Relaxed surfaces of TaCr2AsC2 (P63/mmc)

Miller indices refer to the conventional cell with roughly a = 3.1 Å, c = 16.4 Å. A slab's termination, or an adsorbate's site, needn't be the most stable one. Unless it was free, the lattice is the bulk crystal's, which may come from another functional.

A (0001) slab (4 As, 8 C, 8 Cr and 4 Ta atoms, net moment 17.4 μB), relaxed in r2SCAN:
24
Lattice="3.1441 0 0 0 5.4458 0 0 0 31.2719" pbc="T T F"
As 0 5.299 7.386
Cr 1.572 0.838 9.263
Cr 0 3.737 9.296
C 0 1.832 10.161
C 1.572 4.549 10.257
Ta 1.572 2.72 11.526
Ta 0 0.024 11.579
C 0 3.636 12.847
C 1.572 0.925 12.863
Cr 0 1.834 13.817
Cr 1.572 4.545 13.83
As 0 0.013 15.635
As 1.572 2.736 15.637
Cr 0 1.822 17.442
Cr 1.572 4.557 17.455
C 1.572 0.914 18.425
C 0 3.648 18.409
Ta 1.572 2.747 19.693
Ta 0 5.443 19.746
C 0 1.826 21.015
C 1.572 4.555 21.111
Cr 1.572 1.014 21.976
Cr 0 3.561 22.009
As 1.572 2.576 23.885

A (0001) slab (2 As, 4 C, 4 Cr and 2 Ta atoms, net moment 9.7 μB), relaxed in r2SCAN with the first 5 atoms held:
12
Lattice="3.1441 0 0 -1.5721 2.7229 0 0 0 29.4556" pbc="T T F"
Cr 1.572 0.908 12.003
As 0 0 13.82
Cr 1.572 0.908 15.636
C 0 1.815 16.599
Ta 0 0 17.913
Cr 0 1.815 7.499
C 1.572 0.908 8.379
Ta 0 0 9.749
C 0 1.815 11.049
C 1.572 0.908 19.239
Cr 0 1.815 20.19
As 0 0 22.203
